Relaxed structures: amorphous Ta66Al16Zn12Zr6 oxide

A learned potential made each cell by melting and quenching, and DFT then relaxed it at 0 K.

A cell of the glass, with its volume free (Al5O68Ta21Zn4Zr2), relaxed in r2SCAN+rVV10:
100
Lattice="10.9223 0 0 0 10.9223 0 0 0 10.9223" pbc="T T T"
Ta 6.425 3.426 0.174
Ta 5.046 6.467 0.191
O 4.043 10.734 0.32
O 3.315 5.172 0.396
O 6.841 6.817 0.448
O 4.817 2.512 0.546
O 10.548 5.437 0.486
Zn 10.144 9.906 0.483
O 4.71 8.434 0.754
O 8.058 2.513 1.027
Ta 9.75 3.528 0.995
O 2.272 1.755 1.353
O 1.687 6.815 1.382
Ta 1.79 8.804 1.394
O 0.875 10.484 1.358
O 10.319 1.81 1.727
O 9.022 6.95 1.72
O 1.267 4.285 1.817
O 6.62 10.763 1.761
Ta 8.286 0.691 1.87
O 6.428 4.311 1.994
O 4.572 6.277 2.182
Ta 4.891 10.022 2.194
O 9.163 9.994 2.306
Ta 2.768 5.274 2.36
Al 0.878 1.05 2.461
Zr 10.754 6.247 2.478
O 0.265 8.342 2.554
O 3.039 9.257 2.628
O 9.627 4.336 2.818
Zn 3.438 2.119 3.05
O 4.502 0.588 3.097
O 3.875 3.988 3.191
O 8.29 1.768 3.471
Ta 5.691 5.177 3.458
O 5.398 8.804 3.681
O 10.809 0.137 3.878
O 1.826 1.628 3.853
O 1.845 5.977 3.884
Ta 10.192 9.3 3.956
O 7.138 6.23 4.056
O 9.905 7.083 4.168
Ta 9.027 3.245 4.532
O 5.856 3.756 4.742
O 4.477 6.225 4.776
O 8.492 8.981 4.861
O 10.554 2.632 5.125
Ta 8.378 7.111 5.267
O 0.548 9.004 5.294
Zn 0.923 1.066 5.41
Ta 4.918 8.134 5.357
Al 2.643 5.943 5.513
O 9.157 5.114 5.588
O 7.94 2.687 5.964
O 3.03 7.695 6.017
Ta 4.728 3.404 6.213
O 4.8 9.776 6.226
O 4.236 1.609 6.262
O 3.212 4.45 6.267
O 6.534 7.638 6.308
O 0.957 6.234 6.386
Al 1.324 7.982 6.432
O 9.379 7.321 6.92
O 1.009 0.692 7.29
Ta 10.261 5.341 7.292
O 6.693 0.923 7.499
Ta 4.955 0.298 7.593
O 5.927 3.725 7.56
O 0.432 3.841 7.562
Ta 7.683 2.759 7.854
O 0.778 8.641 7.941
O 8.706 4.31 8.007
Zn 6.876 8.491 8.099
O 8.514 9.673 8.162
O 3.164 9.98 8.331
O 9.366 1.697 8.401
Zr 0.558 2.184 8.638
Al 1.386 10.293 8.583
Ta 9.863 8.34 8.684
O 5.627 9.748 8.88
O 4.314 1.347 9.006
O 10.141 6.263 8.959
Al 8.985 0.152 9.141
O 1.72 5.961 9.251
O 8.032 7.485 9.274
O 10.586 10.244 9.321
O 4.469 7.331 9.496
O 7.001 2.416 9.631
O 1.713 0.768 9.741
O 2.348 3.212 9.715
Ta 4.05 9.182 9.894
O 5.664 4.874 10.199
O 10.862 3.26 10.364
O 2.163 8.898 10.428
Ta 1.521 4.822 10.534
Ta 3.222 1.66 10.648
O 10.091 8.116 10.6
Ta 8.74 6.511 10.838
O 8.656 0.214 10.862
O 8.308 4.604 10.911

A cell of the glass, with its volume free (Al5O68Ta21Zn4Zr2), relaxed in r2SCAN+rVV10:
100
Lattice="11.1345 0 0 0 11.1345 0 0 0 11.1345" pbc="T T T"
O 5.728 9.042 0.037
O 8.688 4.212 0.229
O 5.563 3.601 0.342
Ta 5.649 10.887 0.268
Zn 10.588 0.575 0.381
Ta 5.217 7.201 0.535
O 1.801 8.549 0.525
O 1.396 1.142 0.727
Ta 3.755 4.178 1.007
O 2.128 5.343 1.017
O 4.231 0.381 1.298
O 8.862 8.578 1.428
O 6.812 6.938 1.54
O 4.654 5.681 1.644
O 7.685 2.519 1.665
O 4.07 8.182 1.841
O 7.003 10.885 1.756
O 10.236 2.143 1.929
Ta 9.341 3.834 2.024
Ta 2.535 1.029 2.102
O 10.116 10.734 2.079
O 3.332 2.843 2.225
O 9.544 5.872 2.344
Al 8.48 10.031 2.48
O 2.039 10.342 2.516
O 1.016 7.217 2.626
Ta 8.193 7.278 2.747
Ta 2.442 8.545 2.652
Al 7.211 1.259 2.754
O 0.027 4.244 2.902
Ta 10.398 0.894 3.482
O 1.166 1.546 3.53
O 8.481 0.476 3.664
O 8.528 3.608 3.717
Ta 0.082 5.934 3.684
O 7.91 8.854 3.69
O 5.955 1.559 3.866
O 7.428 5.972 4.036
O 3.403 0.739 4.342
O 10.001 7.334 4.42
O 2.928 8.571 4.437
O 10.993 10.543 4.62
O 1.676 5.765 4.766
O 5.185 7.257 4.985
Al 2.055 1.632 5.064
O 10.075 2.023 5.091
O 5.609 9.989 5.086
Ta 5.084 0.62 5.194
O 2.722 3.198 5.268
O 10.076 5.145 5.452
Ta 6.337 5.959 5.546
Ta 9.078 3.581 5.573
O 4.79 4.719 5.607
Ta 2.829 4.887 5.996
Zr 4.279 8.691 6.013
O 7.273 3.985 6.069
Ta 9.586 7.218 6.332
O 1.395 0.805 6.445
O 7.618 7.335 6.353
Ta 0.167 10.444 6.448
O 9.902 9.001 6.642
O 5.504 1.724 6.685
O 1.503 9.192 6.783
O 3.902 10.641 6.799
O 3.053 6.918 6.967
O 1.427 4.334 7.157
O 0.083 6.765 7.269
O 9.421 3.107 7.496
Zr 5.677 3.594 7.47
O 6.125 5.679 7.567
Al 1.553 7.635 7.567
O 10.205 0.224 7.773
O 5.45 8.204 7.78
O 3.791 4.561 7.971
O 8.863 6.313 8.109
O 3.249 2.137 8.257
Ta 3.411 0.308 8.418
Ta 7.105 7.35 8.488
Zn 4.326 6.513 8.577
Ta 10.129 1.853 8.658
Ta 2.134 3.71 8.849
O 6.852 3.323 9.027
O 0.684 2.458 9.136
Zn 10.476 6.064 9.101
O 1.552 8.002 9.264
O 1.964 10.718 9.269
O 8.112 8.563 9.397
O 1.244 5.304 9.556
O 4.712 11.07 9.657
O 6.19 6.613 10.019
Al 1.209 9.473 10.232
O 9.262 1.736 10.273
O 3.635 6.742 10.439
O 3.117 3.583 10.471
O 10.744 10.066 10.476
O 6.739 1.12 10.688
O 10.795 6.926 10.821
Zn 9.51 8.594 10.765
Ta 7.209 2.966 10.878
Ta 1.575 6.708 10.97

A cell of the glass, with its volume free (Al5O68Ta21Zn4Zr2), relaxed in r2SCAN+rVV10:
100
Lattice="11.0361 0 0 0 11.0361 0 0 0 11.0361" pbc="T T T"
O 5.37 6.637 0.038
O 8.68 0.457 0.059
O 10.462 4.009 0.105
Ta 0.433 5.425 0.05
O 3.21 8.242 0.19
Ta 4.017 2.614 0.289
O 4.767 0.933 0.389
Ta 9.277 7.835 0.367
Zr 6.674 0.176 0.711
O 0.094 1.216 0.663
O 10.319 9.4 0.888
O 1.941 5.089 1.105
O 6.028 9.302 1.144
O 6.588 4.753 1.445
Ta 4.718 7.828 1.363
O 10.71 6.631 1.498
Ta 9.908 0.092 1.625
O 6.721 1.946 1.76
O 3.939 3.396 2.067
O 8.458 7.825 2.082
O 8.118 10.466 2.239
Al 3.053 4.938 2.382
O 3.781 6.54 2.547
O 3.727 9.331 2.481
Ta 6.681 3.476 2.757
O 9.548 1.517 2.944
O 5.99 7.515 2.881
O 0.176 10.497 3.045
Ta 7.215 8.889 3.08
Al 0.077 6.793 3.177
O 1.736 2.942 3.403
O 8.363 3.866 3.5
O 3.765 0.944 3.649
O 1.612 7.646 3.663
O 5.983 10.291 3.737
O 5.235 3.751 4.073
Ta 4.149 10.082 4.068
Ta 3.541 2.652 4.238
O 2.714 5.05 4.162
O 10.941 5.409 4.25
O 10.291 7.945 4.226
Al 3.153 6.887 4.297
Ta 0.7 9.353 4.359
O 6.929 2.061 4.471
Ta 8.918 2.245 4.53
O 4.299 8.243 4.822
Ta 0.947 3.891 4.87
O 7.842 8.775 4.925
O 2.341 9.979 5.005
O 10.573 2.755 5.295
O 8.821 0.482 5.357
O 2.288 2.71 5.747
Zn 10.133 6.63 5.746
O 4.564 2.247 5.944
Ta 6.246 3.198 5.914
O 10.715 9.808 5.91
O 6.175 5.045 6.02
O 2.856 6.861 6.113
Ta 8.704 9.881 6.167
O 8.175 3.221 6.361
O 4.851 10.419 6.45
O 0.911 4.61 6.73
O 8.591 6.635 6.892
Zr 4.196 8.431 6.904
Al 6.902 6.189 7.13
O 0.358 7.032 7.324
O 5.822 7.542 7.262
Zn 3.144 2.671 7.535
O 7.446 10.567 7.464
O 6.366 2.234 7.718
Ta 2.219 5.992 7.712
Zn 0.324 8.983 7.696
O 3.362 4.569 7.753
O 9.436 9.31 7.929
Ta 5.482 0.368 8.016
O 2.116 9.467 7.971
Al 0.311 3.858 8.241
O 9.672 4.302 8.391
Zn 9.729 6.425 8.431
O 0.923 2.263 8.513
Ta 8.091 3.189 8.497
O 3.999 1.294 8.558
O 8.874 1.532 8.595
O 6.921 5.127 8.574
O 3.178 7.347 8.691
O 4.703 9.668 8.899
O 1.148 5.11 9.246
Ta 8.668 10.667 9.221
O 10.641 10.919 9.398
O 6.659 0.199 9.646
Ta 3.051 9.214 9.613
Ta 0.952 1.077 10.051
O 10.527 7.004 10.093
O 7.573 3.433 10.277
O 8.312 9.048 10.274
O 2.217 10.753 10.345
O 4.937 3.92 10.415
Ta 6.606 5.19 10.547
O 2.3 2.432 10.732
O 8.077 6.342 10.789

A cell of the glass, with its volume free (Al5O67Ta21Zn3Zr2), relaxed in r2SCAN+rVV10:
98
Lattice="10.9006 0 0 0 10.9006 0 0 0 10.9006" pbc="T T T"
Ta 8.564 10.691 0.064
O 10.421 7.581 0.247
Ta 4.247 3.331 0.277
Ta 3.896 7.927 0.297
Ta 5.281 0.346 0.489
O 8.194 8.942 0.849
O 2.828 4.398 1.034
O 5.57 7.162 1.003
Ta 7.308 4.311 1.141
O 8.598 5.656 1.113
O 1.785 10.288 1.299
O 7.058 0.404 1.385
O 9.502 0.565 1.632
Ta 9.033 7.467 1.579
O 8.025 2.868 1.942
O 4.814 2.931 1.984
O 0.351 3.319 2.037
O 4.48 10.884 2.112
O 3.821 8.301 2.282
Zn 0.156 1.449 2.538
Ta 1.719 4.352 2.567
O 6.336 5.095 2.615
O 1.188 6.12 2.692
Ta 5.533 7.152 2.947
Ta 2.795 10.126 2.928
O 7.543 7.342 2.955
Ta 8.115 1.019 3.064
O 9.994 7.944 3.101
O 1.875 0.991 3.343
Zn 5.521 3.558 3.696
Al 0.683 7.475 3.708
O 1.668 8.888 3.716
O 8.038 10.214 3.823
O 9.687 1.602 4.042
O 6.718 1.897 3.961
O 4.351 6.13 4.032
O 2.372 3.46 4.116
O 5.831 8.482 4.268
O 3.497 10.814 4.648
Zr 7.986 8.435 4.737
Ta 2.66 1.774 5.116
O 4.525 2.328 5.179
O 0.444 6.573 5.164
O 9.85 3.936 5.41
O 8.429 6.419 5.51
O 6.527 3.917 5.568
Al 4.216 6.79 5.67
O 9.855 8.875 5.651
O 0.854 1.633 5.788
O 3.468 8.339 5.935
O 5.878 10.883 5.894
Ta 6.305 1.824 5.992
Ta 9.94 2.154 6.014
O 8.162 1.469 6.098
Ta 10.156 5.699 6.239
O 5.874 6.854 6.279
Ta 4.256 9.971 6.331
Ta 6.948 5.374 6.633
O 3.389 5.627 6.661
O 3.172 0.455 6.991
O 2.711 2.894 6.953
O 7.801 8.912 6.992
O 0.647 4.731 7.214
O 10.195 0.128 7.357
Ta 9.824 9.215 7.477
O 8.611 5.112 7.598
Ta 2.437 4.612 7.812
O 10.25 7.068 7.751
O 6.229 2.115 7.868
O 9.672 2.807 7.876
O 5.159 9.378 7.947
O 5.99 4.941 8.173
Zr 2.791 1.658 8.74
Ta 6.851 8.957 8.687
O 0.432 8.81 8.825
Al 9.27 4.19 8.929
Zn 10.363 1.294 8.972
O 1.915 5.955 9.134
O 1.094 2.231 9.244
O 8.711 9.47 9.194
O 3.482 3.67 9.296
O 6.891 7.242 9.343
O 2.315 10.637 9.336
Al 7.106 2.361 9.37
Ta 0.332 6.846 9.505
Al 5.709 5.931 9.57
O 8.429 1.257 9.748
O 4.257 6.856 9.713
O 10.322 5.256 9.774
O 7.929 3.817 10.008
O 6.608 10.352 10.087
Ta 1.218 9.761 10.438
O 10.514 10.745 10.452
O 5.95 2.138 10.657
O 4.359 9.63 10.706
O 3.683 1.464 10.756
O 1.978 7.947 10.756
O 5.639 4.708 10.884

A cell of the glass, with its volume free (Al5O68Ta21Zn4Zr2), relaxed in r2SCAN+rVV10:
100
Lattice="10.8735 0 0 0 10.8735 0 0 0 10.8735" pbc="T T T"
Ta 5.634 1.445 0.161
O 5.171 7.691 0.259
Zn 0.949 5.611 0.388
Ta 9.218 10.656 0.41
O 7.833 9.217 0.504
Ta 2.888 0.099 0.591
O 4.811 4.862 0.675
O 3.85 1.999 0.751
O 7.349 6.538 0.788
O 5.156 10.624 1.025
Ta 6.675 4.803 1.134
Ta 9.036 7.433 1.326
O 1.644 9.881 1.335
O 6.23 2.756 1.431
Zn 3.38 3.644 1.417
O 10.231 6.094 1.353
Zr 3.914 6.682 1.58
O 9.992 9.11 1.608
O 10.327 0.606 1.832
O 2.135 5.005 1.929
O 3.923 8.505 2.592
Al 0.477 9.683 2.573
O 3.301 0.399 2.695
O 7.62 4.376 2.703
O 5.577 6.141 2.686
Ta 4.948 10.022 2.906
O 8.445 1.807 3.142
O 8.361 7.512 3.056
O 0.375 3.068 3.399
O 3.136 3.061 3.405
O 1.122 8.284 3.412
O 6.571 9.304 3.401
O 5.621 1.326 3.522
Ta 10.229 1.528 3.562
Ta 6.825 2.818 3.579
Ta 1.68 4.49 3.869
O 3.185 5.998 3.876
O 0.28 10.688 4.054
O 5.422 4.006 4.193
O 0.487 5.856 4.207
Ta 3.747 1.595 4.401
Ta 5.186 5.87 4.579
Ta 2.147 7.553 4.735
Ta 7.766 8.291 4.715
O 4.474 10.48 4.778
O 6.806 6.627 5.1
O 8.467 10.177 5.076
O 2.159 1.175 5.242
O 4.188 7.657 5.179
O 7.482 2.934 5.357
O 9.377 7.696 5.399
O 9.83 1.749 5.478
O 2.395 9.294 5.647
Al 1.255 10.618 5.577
O 2.208 4.3 5.714
O 9.723 4.711 5.845
Al 10.418 6.358 5.868
O 6.348 8.935 6.143
O 4.43 2.147 6.171
O 1.182 7.013 6.186
Ta 4.544 9.215 6.273
O 4.723 5.399 6.415
Ta 8.963 3.215 6.507
Ta 9.105 10.75 6.72
O 0.083 10.751 6.852
Al 3.182 4.847 7.095
O 4.364 10.823 7.452
O 8.209 1.338 7.598
O 9.884 6.602 7.676
O 8.857 9.248 7.77
O 7.731 4.057 7.882
Ta 4.131 1.924 8.045
Zn 5.844 4.962 7.982
O 3.931 8.394 7.998
O 2.237 2.039 8.222
O 10.126 2.989 8.175
O 2.575 6.055 8.202
O 1.116 8.739 8.209
O 4.167 3.832 8.264
Zn 8.443 5.783 8.718
Ta 10.264 8.175 8.754
O 6.6 6.511 8.895
Al 4.391 9.869 9.02
Ta 2.38 7.611 9.19
O 5.959 2.21 9.257
O 6.087 9.49 9.258
Ta 0.683 2.35 9.434
Zr 8.179 2.475 9.404
O 4.174 0.664 9.73
O 0.558 7.149 9.939
O 10.125 9.866 9.929
O 8.849 7.433 10.013
O 9.864 1.584 10.248
Ta 6.705 7.993 10.164
O 3.115 9.397 10.181
O 1.012 3.89 10.269
O 1.56 1.122 10.629
O 7.775 4.116 10.551
O 7.582 0.925 10.848
O 2.715 6.726 10.872

A cell of the glass, with its volume free (Al5O68Ta21Zn4Zr2), relaxed in r2SCAN+rVV10:
100
Lattice="10.9407 0 0 0 10.9407 0 0 0 10.9407" pbc="T T T"
O 1.513 5.538 0.14
O 4.536 6.599 0.153
Ta 0.753 1.094 0.421
O 8.865 5.722 0.555
Ta 10.683 6.297 0.687
O 6.318 4.626 0.87
Zr 3.395 5.019 0.892
Zn 8.441 1.061 1.016
O 3.099 8.948 1.163
O 2.451 0.886 1.338
O 7.333 7.723 1.35
O 0.541 10.059 1.295
O 7.947 10.098 1.422
Al 4.017 1.768 1.485
Ta 7.282 5.851 1.828
O 10.565 1.539 1.932
O 3.548 3.378 1.854
O 10.02 7.741 1.864
O 10.912 5.165 2.204
O 5.483 1.52 2.41
O 3.079 6.322 2.543
Ta 2.045 9.948 2.453
Ta 8.692 8.815 2.663
O 8.326 1.528 2.83
O 8.452 5.209 3.191
O 5.861 6.084 3.247
O 3.652 10.674 3.382
O 1.665 8.454 3.51
O 9.634 10.154 3.604
O 1.136 0.457 3.75
Ta 10.038 1.099 3.744
Ta 6.657 1.708 3.773
O 6.606 3.538 3.818
Ta 10.232 4.956 3.992
Ta 4.093 6.711 3.986
O 7.695 8.156 4.095
O 6.427 10.645 4.073
O 10.687 2.933 4.201
O 4.625 8.491 4.309
O 10.202 6.885 4.412
O 2.765 2.75 4.678
Al 6.192 4.932 4.732
O 1.083 5.208 4.688
Ta 4.792 10.32 4.894
O 4.388 5.006 4.961
Ta 0.94 7.468 5.118
O 8.675 1.73 5.228
Ta 1.857 1.306 5.345
O 5.485 1.529 5.439
O 2.795 6.79 5.454
O 6.681 6.383 5.726
O 9.498 4.47 5.844
O 0.675 9.15 5.81
O 3.191 0.161 5.946
O 10.82 0.723 5.892
Zr 2.543 4.461 5.881
Ta 7.325 8.313 6.032
Ta 10.001 2.72 6.286
O 6.55 4.035 6.325
O 8.848 9.292 6.301
O 5.862 9.423 6.394
O 1.061 2.83 6.517
Al 10.411 9.938 6.813
O 0.56 6.709 6.872
O 3.869 3.393 7.15
Ta 5.61 2.41 7.157
Ta 6.597 5.55 7.602
O 7.52 7.368 7.748
O 7.279 1.627 7.754
O 4.812 0.966 8.093
O 9.682 2.503 8.124
O 2.175 5.129 8.065
O 4.875 6.028 8.05
O 0.188 8.703 8.28
O 9.793 10.696 8.327
Al 4.007 4.543 8.555
O 5.758 3.754 8.688
Ta 1.047 6.893 8.673
Ta 8.602 1.155 9.023
O 7.817 5.185 9
O 2.748 7.507 9.183
Zn 8.748 6.828 9.321
O 3.694 9.86 9.409
O 10.532 5.924 9.506
Zn 1.502 4.058 9.583
Ta 5.196 10.922 9.633
O 7.201 10.717 9.716
O 1.182 10.819 9.878
Ta 10.691 9.585 9.959
O 3.47 3.996 10.092
O 8.887 8.593 10.145
Zn 7.033 3.855 10.225
O 0.726 2.654 10.442
O 8.071 2.274 10.489
O 5.679 9.032 10.545
O 9.779 0.368 10.648
O 0.553 7.917 10.609
Ta 3.866 8.25 10.557
O 4.779 1.188 10.917
Al 7.402 9.159 10.939
